Relaxed surfaces of AlBe14Ir10Zn4Au16 (I4/m)

Miller indices refer to the conventional cell with roughly a = 6.3 Å, c = 29.3 Å. A slab's termination, or an adsorbate's site, needn't be the most stable one. Unless it was free, the lattice is the bulk crystal's, which may come from another functional.

A (001) slab with H added as an adsorbate (1 Al, 16 Au, 14 Be, 1 H, 10 Ir and 4 Zn atoms), relaxed in r2SCAN with the first 25 atoms held:
46
Lattice="6.3855 0 0 0 6.3855 0 0 0 26.9994" pbc="T T F"
Au 2.501 1.264 5.97
Au 5.122 2.501 5.97
Au 1.264 3.885 5.97
Au 3.885 5.122 5.97
Zn 0 0 6.104
Zn 3.193 3.193 7.939
Au 4.456 0.736 8.06
Au 0.736 1.929 8.06
Au 5.65 4.456 8.06
Au 1.929 5.65 8.06
Be 0 0 9.665
Be 2.519 1.261 9.674
Be 5.125 2.519 9.674
Be 1.261 3.867 9.674
Be 3.867 5.125 9.674
Ir 4.437 0.653 10.838
Ir 0.653 1.948 10.838
Ir 3.193 3.193 10.788
Ir 5.732 4.437 10.838
Ir 1.948 5.732 10.838
Al 0 0 12.25
Be 2.562 1.306 12.25
Be 5.08 2.562 12.25
Be 1.306 3.823 12.25
Be 3.823 5.08 12.25
Ir 4.438 0.652 13.68
Ir 0.651 1.948 13.668
Ir 3.195 3.192 13.694
Ir 5.732 4.434 13.655
Ir 1.951 5.732 13.671
Be 2.513 1.265 14.822
Be 5.12 2.524 14.842
Be 1.264 3.865 14.81
Be 3.875 5.119 14.838
Be 0.008 6.381 14.824
Au 0.71 1.935 16.444
Au 5.649 4.501 16.44
Au 4.462 0.771 16.494
Zn 3.203 3.178 16.489
Au 1.998 5.615 16.453
Zn 6.344 0.02 18.386
Au 2.426 1.179 18.547
Au 1.259 3.83 18.489
Au 5.04 2.468 18.643
Au 3.861 5.098 18.661
H 4.528 3.801 19.725

A (001) slab with H added as an adsorbate (1 Al, 16 Au, 14 Be, 1 H, 10 Ir and 4 Zn atoms), relaxed in r2SCAN with the first 25 atoms held:
46
Lattice="6.3855 0 0 0 6.3855 0 0 0 26.9994" pbc="T T F"
Au 2.501 1.264 5.97
Au 5.122 2.501 5.97
Au 1.264 3.885 5.97
Au 3.885 5.122 5.97
Zn 0 0 6.104
Zn 3.193 3.193 7.939
Au 4.456 0.736 8.06
Au 0.736 1.929 8.06
Au 5.65 4.456 8.06
Au 1.929 5.65 8.06
Be 0 0 9.665
Be 2.519 1.261 9.674
Be 5.125 2.519 9.674
Be 1.261 3.867 9.674
Be 3.867 5.125 9.674
Ir 4.437 0.653 10.838
Ir 0.653 1.948 10.838
Ir 3.193 3.193 10.788
Ir 5.732 4.437 10.838
Ir 1.948 5.732 10.838
Al 0 0 12.25
Be 2.562 1.306 12.25
Be 5.08 2.562 12.25
Be 1.306 3.823 12.25
Be 3.823 5.08 12.25
Ir 4.435 0.654 13.666
Ir 0.653 1.948 13.662
Ir 3.196 3.195 13.703
Ir 5.736 4.435 13.665
Ir 1.948 5.733 13.674
Be 2.523 1.271 14.819
Be 5.123 2.521 14.836
Be 1.27 3.857 14.822
Be 3.876 5.133 14.821
Be 6.372 6.383 14.82
Au 0.73 1.939 16.438
Au 5.626 4.462 16.446
Au 1.946 5.641 16.436
Au 4.483 0.845 16.473
Zn 3.22 3.186 16.568
Zn 6.338 0.007 18.418
Au 2.423 1.218 18.54
Au 1.214 3.879 18.503
Au 3.864 5.087 18.502
Au 5.068 2.357 18.78
H 5.23 2.718 20.336

A (001) slab with H added as an adsorbate (1 Al, 16 Au, 14 Be, 1 H, 10 Ir and 4 Zn atoms), relaxed in r2SCAN with the first 25 atoms held:
46
Lattice="6.3855 0 0 0 6.3855 0 0 0 26.9994" pbc="T T F"
Au 2.501 1.264 5.97
Au 5.122 2.501 5.97
Au 1.264 3.885 5.97
Au 3.885 5.122 5.97
Zn 0 0 6.104
Zn 3.193 3.193 7.939
Au 4.456 0.736 8.06
Au 0.736 1.929 8.06
Au 5.65 4.456 8.06
Au 1.929 5.65 8.06
Be 0 0 9.665
Be 2.519 1.261 9.674
Be 5.125 2.519 9.674
Be 1.261 3.867 9.674
Be 3.867 5.125 9.674
Ir 4.437 0.653 10.838
Ir 0.653 1.948 10.838
Ir 3.193 3.193 10.788
Ir 5.732 4.437 10.838
Ir 1.948 5.732 10.838
Al 0 0 12.25
Be 2.562 1.306 12.25
Be 5.08 2.562 12.25
Be 1.306 3.823 12.25
Be 3.823 5.08 12.25
Ir 4.433 0.652 13.649
Ir 0.653 1.944 13.673
Ir 3.191 3.197 13.714
Ir 5.728 4.435 13.651
Ir 1.946 5.732 13.681
Be 2.526 1.271 14.827
Be 5.12 2.523 14.806
Be 1.252 3.858 14.822
Be 3.873 5.129 14.84
Be 6.382 6.373 14.835
Au 4.451 0.746 16.417
Au 0.728 1.88 16.445
Au 5.677 4.496 16.427
Au 1.992 5.61 16.478
Zn 3.214 3.224 16.57
Au 2.45 1.241 18.539
Au 5.11 2.521 18.472
Au 1.289 3.849 18.518
Zn 6.299 6.344 18.522
Au 3.861 5.136 18.664
H 5.061 5.697 19.771

A (001) slab with O added as an adsorbate (1 Al, 16 Au, 14 Be, 10 Ir, 1 O and 4 Zn atoms), relaxed in r2SCAN with the first 25 atoms held:
46
Lattice="6.3855 0 0 0 6.3855 0 0 0 26.9994" pbc="T T F"
Au 2.501 1.264 5.97
Au 5.122 2.501 5.97
Au 1.264 3.885 5.97
Au 3.885 5.122 5.97
Zn 0 0 6.104
Zn 3.193 3.193 7.939
Au 4.456 0.736 8.06
Au 0.736 1.929 8.06
Au 5.65 4.456 8.06
Au 1.929 5.65 8.06
Be 0 0 9.665
Be 2.519 1.261 9.674
Be 5.125 2.519 9.674
Be 1.261 3.867 9.674
Be 3.867 5.125 9.674
Ir 4.437 0.653 10.838
Ir 0.653 1.948 10.838
Ir 3.193 3.193 10.788
Ir 5.732 4.437 10.838
Ir 1.948 5.732 10.838
Al 0 0 12.25
Be 2.562 1.306 12.25
Be 5.08 2.562 12.25
Be 1.306 3.823 12.25
Be 3.823 5.08 12.25
Ir 5.73 4.437 13.647
Ir 4.439 0.649 13.663
Ir 0.653 1.948 13.668
Ir 3.191 3.192 13.721
Ir 1.943 5.728 13.672
Be 0.019 0.002 14.85
Be 2.52 1.257 14.818
Be 5.117 2.514 14.818
Be 1.256 3.863 14.827
Be 3.858 5.129 14.823
Au 4.471 0.723 16.431
Au 0.736 1.891 16.446
Au 5.666 4.443 16.386
Au 1.958 5.636 16.489
Zn 3.163 3.237 16.554
Au 2.602 1.346 18.502
Au 5.113 2.523 18.496
Au 3.856 5.091 18.521
Zn 0.192 0.349 18.635
Au 1.24 3.829 18.571
O 5.914 5.196 19.395

A (001) slab (1 Al, 16 Au, 14 Be, 10 Ir and 4 Zn atoms), relaxed in r2SCAN with the first 25 atoms held:
45
Lattice="6.3855 0 0 0 6.3855 0 0 0 26.9994" pbc="T T F"
Au 2.501 1.264 5.97
Au 5.122 2.501 5.97
Au 1.264 3.885 5.97
Au 3.885 5.122 5.97
Zn 0 0 6.104
Zn 3.193 3.193 7.939
Au 4.456 0.736 8.06
Au 0.736 1.929 8.06
Au 5.65 4.456 8.06
Au 1.929 5.65 8.06
Be 0 0 9.665
Be 2.519 1.261 9.674
Be 5.125 2.519 9.674
Be 1.261 3.867 9.674
Be 3.867 5.125 9.674
Ir 4.437 0.653 10.838
Ir 0.653 1.948 10.838
Ir 3.193 3.193 10.788
Ir 5.732 4.437 10.838
Ir 1.948 5.732 10.838
Al 0 0 12.25
Be 2.562 1.306 12.25
Be 5.08 2.562 12.25
Be 1.306 3.823 12.25
Be 3.823 5.08 12.25
Ir 4.438 0.653 13.667
Ir 0.653 1.949 13.667
Ir 3.193 3.193 13.707
Ir 5.733 4.438 13.666
Ir 1.949 5.734 13.666
Be 0.001 0 14.823
Be 2.521 1.266 14.819
Be 5.121 2.522 14.819
Be 1.266 3.866 14.819
Be 3.865 5.121 14.818
Au 4.462 0.753 16.444
Au 0.753 1.933 16.444
Au 5.635 4.462 16.444
Au 1.928 5.64 16.444
Zn 3.193 3.196 16.569
Zn 0.006 0.007 18.472
Au 2.496 1.266 18.545
Au 3.901 5.132 18.547
Au 5.138 2.488 18.551
Au 1.254 3.91 18.551
